Relaxed structures: P31c Ge3N4(10-10) on P4/nmm BaHfN2(001)

2 cells of Ge3N4(10-10) on 6 of BaHfN2(001), with [1-210] along [100]; the film is strained by +4.2% and +0.5% in the plane and −1.5% along its normal. The learned potential PET-MAD placed the film on the substrate, for up to three pairs of terminations. DFT then relaxed up to 6 Å on each side of the interface, with the rest of the substrate held and the rest of the film rigid, and the same atoms of each slab alone.

The interface (36 Ba, 72 Ge, 36 Hf and 168 N atoms), relaxed in r2SCAN+rVV10:
312
Lattice="8.2456 0 0 0 12.3684 0 0 0 57.6" pbc="T T F"
Ba 0.004 2.057 6.504
Ba 4.127 2.057 6.504
Ba 0.004 6.18 6.504
Ba 4.127 6.18 6.504
Ba 0.004 10.303 6.504
Ba 4.127 10.303 6.504
N 2.055 4.116 6.852
N 6.177 4.116 6.852
N 2.055 8.239 6.852
N 6.177 8.239 6.852
N 2.055 12.362 6.852
N 6.177 12.362 6.852
Hf 2.061 4.12 8.816
Hf 6.183 4.12 8.816
Hf 2.061 8.243 8.816
Hf 6.183 8.243 8.816
Hf 2.061 12.366 8.816
Hf 6.183 12.366 8.816
N 2.062 2.059 9.539
N 6.185 2.059 9.539
N 0 4.122 9.537
N 4.123 4.122 9.537
N 2.062 6.182 9.539
N 6.185 6.182 9.539
N 0 8.244 9.537
N 4.123 8.244 9.537
N 2.062 10.305 9.539
N 6.185 10.305 9.539
N 0 12.367 9.537
N 4.123 12.367 9.537
Hf 0.001 2.061 10.248
Hf 4.124 2.061 10.248
Hf 0.001 6.183 10.248
Hf 4.124 6.183 10.248
Hf 0.001 10.306 10.248
Hf 4.124 10.306 10.248
N 0 2.061 12.227
N 4.123 2.061 12.227
N 0 6.184 12.227
N 4.123 6.184 12.227
N 0 10.307 12.227
N 4.123 10.307 12.227
Ba 2.061 0 12.444
Ba 6.184 0 12.444
Ba 2.061 4.123 12.444
Ba 6.184 4.123 12.444
Ba 2.061 8.246 12.444
Ba 6.184 8.246 12.444
Ba 0 2.061 14.976
Ba 4.123 2.061 14.976
Ba 0 6.184 14.976
Ba 4.123 6.184 14.976
Ba 0 10.307 14.976
Ba 4.123 10.307 14.976
N 2.061 0 15.194
N 6.184 0 15.194
N 2.061 4.123 15.194
N 6.184 4.123 15.194
N 2.061 8.246 15.194
N 6.184 8.246 15.194
Hf 2.061 0 17.174
Hf 6.184 0 17.174
Hf 2.061 4.123 17.174
Hf 6.184 4.123 17.174
Hf 2.061 8.246 17.174
Hf 6.184 8.246 17.174
N 0 0 17.888
N 4.123 0 17.888
N 2.061 2.061 17.888
N 6.184 2.061 17.888
N 0 4.123 17.888
N 4.123 4.123 17.888
N 2.061 6.184 17.888
N 6.184 6.184 17.888
N 0 8.246 17.888
N 4.123 8.246 17.888
N 2.061 10.307 17.888
N 6.184 10.307 17.888
Hf 0 2.061 18.603
Hf 4.123 2.061 18.603
Hf 0 6.184 18.603
Hf 4.123 6.184 18.603
Hf 0 10.307 18.603
Hf 4.123 10.307 18.603
N 0 2.061 20.583
N 4.123 2.061 20.583
N 0 6.184 20.583
N 4.123 6.184 20.583
N 0 10.307 20.583
N 4.123 10.307 20.583
Ba 2.061 0 20.8
Ba 6.184 0 20.8
Ba 2.061 4.123 20.8
Ba 6.184 4.123 20.8
Ba 2.061 8.246 20.8
Ba 6.184 8.246 20.8
Ba 0 2.061 23.332
Ba 4.123 2.061 23.332
Ba 0 6.184 23.332
Ba 4.123 6.184 23.332
Ba 0 10.307 23.332
Ba 4.123 10.307 23.332
N 2.061 0 23.549
N 6.184 0 23.549
N 2.061 4.123 23.549
N 6.184 4.123 23.549
N 2.061 8.246 23.549
N 6.184 8.246 23.549
Hf 2.085 0.017 25.51
Hf 6.178 0.021 25.507
Hf 6.137 4.119 25.549
Hf 2.088 8.235 25.519
Hf 6.178 8.218 25.518
Hf 2.107 4.121 25.564
N 0.003 0.03 26.124
N 8.242 4.117 26.112
N 2.095 10.311 26.141
N 6.191 10.296 26.082
N 4.13 0.039 26.189
N 0.013 8.211 26.177
N 2.127 2.073 26.264
N 6.126 2.079 26.272
N 2.121 6.182 26.289
N 6.118 6.159 26.318
N 4.136 8.2 26.253
N 4.124 4.125 26.526
Hf 0.024 10.324 26.759
Hf 0.011 2.061 26.88
Hf 8.236 6.15 26.889
Hf 4.18 10.328 26.881
Hf 4.121 1.971 27.103
Hf 4.095 6.259 27.139
N 0.074 10.323 28.677
N 8.16 2.134 28.803
N 8.242 6.091 28.823
N 4.326 10.422 28.792
N 4.18 1.607 29.142
Ba 6.336 4.124 29.163
N 4.026 6.616 29.226
Ba 1.559 8.175 29.244
Ba 6.287 8.641 29.31
Ba 2.166 11.768 29.458
Ba 6.704 12.317 29.461
Ba 1.596 3.968 29.628
Ge 4.114 1.407 30.93
Ge 4.013 7.101 30.972
N 4.311 3.138 31.618
N 4.356 9.025 31.566
N 7.22 10.105 31.572
N 7.272 3.861 31.696
N 2.352 1.405 31.807
N 2.299 7.483 31.829
N 4.915 12.28 31.831
N 4.995 6.011 32.022
Ge 5.519 10.383 32.021
Ge 5.622 4.248 32.208
N 1.707 10.661 32.223
N 1.675 4.482 32.362
Ge 2.803 9.189 32.532
Ge 2.776 3.059 32.645
Ge 1.924 0.017 33.004
Ge 1.886 6.188 33.081
Ge 8.201 10.448 33.069
Ge 8.201 4.263 33.201
Ge 4.934 0.068 33.703
N 0.218 12.274 33.727
N 0.206 6.091 33.826
Ge 4.952 6.245 33.851
N 5.685 10.726 33.906
N 5.771 4.549 34.076
N 3.216 0.046 34.298
N 5.871 1.528 34.288
N 3.214 6.22 34.342
N 5.862 7.735 34.338
N 3.234 9.205 34.309
N 0.324 2.88 34.45
N 3.265 3.02 34.376
N 0.307 9.091 34.392
Ge 7.653 1.253 34.761
Ge 7.643 7.475 34.778
Ge 5.011 3.077 34.884
Ge 4.977 9.291 34.853
Ge 1.848 3.08 35.494
Ge 1.835 9.271 35.454
Ge 2.86 0.012 36.072
Ge 2.85 6.197 36.1
N 1.903 1.532 36.488
N 1.94 4.63 36.495
N 1.903 7.716 36.488
N 1.94 10.814 36.495
N 7.348 0.949 36.606
N 7.348 7.134 36.606
N 5.017 2.965 36.692
N 5.017 9.149 36.692
N 4.462 6.068 37.01
N 4.462 12.252 37.01
Ge 5.656 1.3 37.273
Ge 5.656 7.484 37.273
Ge 0.537 1.301 37.715
Ge 0.537 7.486 37.715
Ge 4.661 4.394 37.841
Ge 4.661 10.578 37.841
Ge 1.532 4.393 38.281
Ge 1.532 10.577 38.281
N 0.337 2.976 38.544
N 0.337 9.161 38.544
N 3.224 4.041 38.947
N 0.898 6.059 38.864
N 3.224 10.225 38.947
N 0.898 12.243 38.864
N 6.067 1.535 39.058
N 6.026 4.624 39.068
N 6.067 7.719 39.058
N 6.026 10.808 39.068
Ge 6.995 3.104 39.488
Ge 6.995 9.289 39.488
Ge 5.962 0.005 40.092
Ge 5.962 6.189 40.092
Ge 0.855 0.011 40.703
Ge 3.481 4.417 40.735
Ge 0.855 6.195 40.703
Ge 3.481 10.601 40.735
N 4.322 6.081 40.959
N 4.322 12.265 40.959
N 7.36 0.003 41.281
N 1.718 1.542 41.285
N 7.361 3.094 41.278
N 1.718 4.633 41.272
N 7.36 6.187 41.281
N 1.718 7.726 41.285
N 7.361 9.278 41.278
N 1.718 10.817 41.272
N 4.326 2.989 41.6
N 4.326 9.173 41.6
Ge 3.481 1.327 41.823
Ge 3.481 7.512 41.823
Ge 0.854 3.104 41.856
Ge 0.854 9.288 41.856
Ge 5.965 3.097 42.468
Ge 5.965 9.281 42.468
Ge 6.994 0.013 43.071
Ge 6.994 6.197 43.071
N 6.025 1.532 43.491
N 6.062 4.63 43.498
N 6.025 7.716 43.491
N 6.062 10.814 43.498
N 3.225 0.949 43.609
N 3.225 7.134 43.609
N 0.894 2.965 43.696
N 0.894 9.149 43.696
N 0.339 6.068 44.013
N 0.339 12.252 44.013
Ge 1.534 1.3 44.276
Ge 1.534 7.484 44.276
Ge 4.66 1.301 44.719
Ge 4.66 7.486 44.719
Ge 0.538 4.394 44.844
Ge 0.538 10.578 44.844
Ge 5.655 4.393 45.285
Ge 5.655 10.577 45.285
N 4.46 2.976 45.547
N 4.46 9.161 45.547
N 5.021 6.059 45.867
N 5.021 12.243 45.867
N 7.347 4.041 45.951
N 7.347 10.225 45.951
N 1.944 1.535 46.061
N 1.903 4.624 46.072
N 1.944 7.719 46.061
N 1.903 10.808 46.072
Ge 2.847 3.105 46.453
Ge 2.847 9.289 46.453
Ge 1.843 6.177 47.089
Ge 1.843 12.361 47.089
Ge 4.97 6.155 47.697
Ge 4.97 12.339 47.697
Ge 7.638 4.389 47.781
Ge 7.638 10.573 47.781
N 0.298 6.015 48.1
N 0.298 12.199 48.1
N 3.216 3.12 48.214
N 5.841 4.596 48.246
N 3.216 9.304 48.214
N 5.841 10.781 48.246
N 3.238 6.124 48.251
N 3.238 12.308 48.251
N 5.74 1.393 48.588
N 5.74 7.578 48.588
Ge 4.958 3.057 48.666
Ge 4.958 9.242 48.666
N 0.189 3.02 48.75
N 0.189 9.204 48.75
Ge 8.22 1.181 49.426
Ge 8.22 7.365 49.426
Ge 1.873 3.136 49.47
Ge 1.873 9.32 49.47
Ge 2.737 0.087 50.01
Ge 2.737 6.271 50.01
N 1.674 1.483 50.246
N 1.674 7.667 50.246
Ge 5.693 1.113 50.532
Ge 5.693 7.297 50.532
N 4.974 2.914 50.59
N 2.362 4.502 50.648
N 4.974 9.098 50.59
N 2.362 10.687 50.648
N 7.316 0.655 50.882
N 7.316 6.839 50.882
Ge 4.12 4.362 51.104
N 4.32 6.172 51.056
Ge 4.12 10.546 51.104
N 4.32 12.356 51.056

The strained slab of P31c Ge3N4(10-10) alone (72 Ge and 96 N atoms), relaxed in r2SCAN+rVV10:
168
Lattice="8.2456 0 0 0 12.3684 0 0 0 33.6" pbc="T T F"
Ge 4.15 1.247 6.933
Ge 4.149 7.431 6.933
N 4.362 3.05 7.056
N 4.362 9.234 7.056
N 7.362 3.748 7.184
N 7.361 9.932 7.184
N 2.401 1.403 7.435
N 2.401 7.586 7.435
Ge 5.73 4.189 7.538
N 5 5.983 7.484
Ge 5.73 10.373 7.538
N 5 12.168 7.484
N 1.704 4.561 7.84
N 1.705 10.745 7.84
Ge 2.772 3.163 8.069
Ge 2.772 9.347 8.068
Ge 1.911 0.034 8.599
Ge 1.911 6.218 8.6
Ge 0.001 4.259 8.659
Ge 0.001 10.443 8.658
N 0.234 6.099 9.335
N 0.234 12.282 9.334
Ge 4.992 6.147 9.395
Ge 4.992 12.332 9.395
N 5.777 4.481 9.483
N 5.777 10.666 9.483
N 5.882 1.494 9.839
N 3.274 3.036 9.831
N 5.882 7.678 9.839
N 3.274 9.22 9.831
N 3.252 0.027 9.866
N 3.252 6.212 9.866
N 0.339 2.904 9.972
N 0.338 9.088 9.972
Ge 7.679 1.281 10.295
Ge 7.678 7.466 10.295
Ge 5.007 3.055 10.378
Ge 5.007 9.239 10.378
Ge 1.877 3.074 10.988
Ge 1.877 9.258 10.988
Ge 2.882 0.002 11.623
Ge 2.882 6.186 11.623
N 1.937 1.521 12.009
N 1.974 4.619 12.016
N 1.937 7.705 12.009
N 1.974 10.803 12.016
N 7.382 0.939 12.127
N 7.382 7.123 12.127
N 5.052 2.954 12.213
N 5.052 9.139 12.213
N 4.496 6.057 12.531
N 4.496 12.241 12.531
Ge 5.691 1.289 12.794
Ge 5.691 7.473 12.794
Ge 0.572 1.291 13.237
Ge 0.572 7.475 13.237
Ge 4.695 4.383 13.362
Ge 4.695 10.567 13.362
Ge 1.567 4.382 13.802
Ge 1.567 10.566 13.802
N 0.371 2.966 14.065
N 0.371 9.15 14.065
N 0.933 6.048 14.385
N 0.933 12.232 14.385
N 3.259 4.03 14.469
N 3.259 10.214 14.469
N 6.101 1.524 14.579
N 6.061 4.613 14.589
N 6.101 7.708 14.579
N 6.061 10.797 14.589
Ge 7.029 3.094 15.009
Ge 7.029 9.278 15.009
Ge 5.996 6.178 15.613
Ge 5.996 12.362 15.613
Ge 0.889 0 16.224
Ge 0.889 6.184 16.224
Ge 3.515 4.406 16.256
Ge 3.515 10.59 16.256
N 4.357 6.07 16.48
N 4.357 12.254 16.48
N 1.753 1.531 16.806
N 7.395 3.084 16.799
N 1.753 4.622 16.793
N 7.395 6.176 16.802
N 1.753 7.716 16.806
N 7.395 9.268 16.799
N 1.753 10.806 16.793
N 7.395 12.36 16.802
N 4.36 2.978 17.121
N 4.36 9.162 17.121
Ge 3.515 1.317 17.345
Ge 3.515 7.501 17.345
Ge 0.888 3.093 17.378
Ge 0.888 9.277 17.378
Ge 5.999 3.086 17.989
Ge 5.999 9.271 17.989
Ge 7.029 0.002 18.592
Ge 7.029 6.187 18.592
N 6.06 1.521 19.012
N 6.097 4.619 19.019
N 6.06 7.705 19.012
N 6.097 10.803 19.019
N 3.259 0.939 19.13
N 3.259 7.123 19.13
N 0.929 2.954 19.217
N 0.929 9.139 19.217
N 0.373 6.057 19.534
N 0.373 12.241 19.534
Ge 1.568 1.289 19.797
Ge 1.568 7.473 19.797
Ge 4.695 1.291 20.24
Ge 4.695 7.475 20.24
Ge 0.573 4.383 20.365
Ge 0.573 10.567 20.365
Ge 5.69 4.382 20.806
Ge 5.69 10.566 20.806
N 4.494 2.966 21.068
N 4.494 9.15 21.068
N 5.056 6.048 21.388
N 5.056 12.232 21.388
N 7.381 4.03 21.472
N 7.381 10.214 21.472
N 1.978 1.524 21.582
N 1.938 4.613 21.593
N 1.978 7.708 21.582
N 1.938 10.797 21.593
Ge 2.881 3.094 21.974
Ge 2.881 9.278 21.974
Ge 1.878 6.166 22.611
Ge 1.878 12.35 22.611
Ge 5.005 6.144 23.218
Ge 5.005 12.328 23.218
Ge 7.673 4.378 23.302
Ge 7.673 10.562 23.302
N 0.332 6.004 23.621
N 0.332 12.189 23.621
N 3.251 3.109 23.735
N 3.251 9.293 23.735
N 5.876 4.586 23.767
N 3.272 6.113 23.772
N 5.876 10.77 23.767
N 3.272 12.297 23.772
N 5.774 1.383 24.11
N 5.774 7.567 24.11
Ge 4.993 3.046 24.187
Ge 4.993 9.231 24.187
N 0.223 3.009 24.272
N 0.223 9.194 24.272
Ge 0.009 1.17 24.947
Ge 0.009 7.354 24.947
Ge 1.907 3.125 24.991
Ge 1.907 9.309 24.991
Ge 2.772 0.076 25.531
Ge 2.772 6.26 25.531
N 1.708 1.472 25.768
N 1.708 7.656 25.768
Ge 5.728 1.102 26.053
N 5.008 2.903 26.111
Ge 5.728 7.287 26.053
N 5.008 9.087 26.111
N 2.397 4.492 26.169
N 2.397 10.676 26.169
N 7.351 0.644 26.403
N 7.351 6.828 26.403
Ge 4.154 4.351 26.625
N 4.355 6.161 26.577
Ge 4.154 10.536 26.625
N 4.355 12.346 26.577
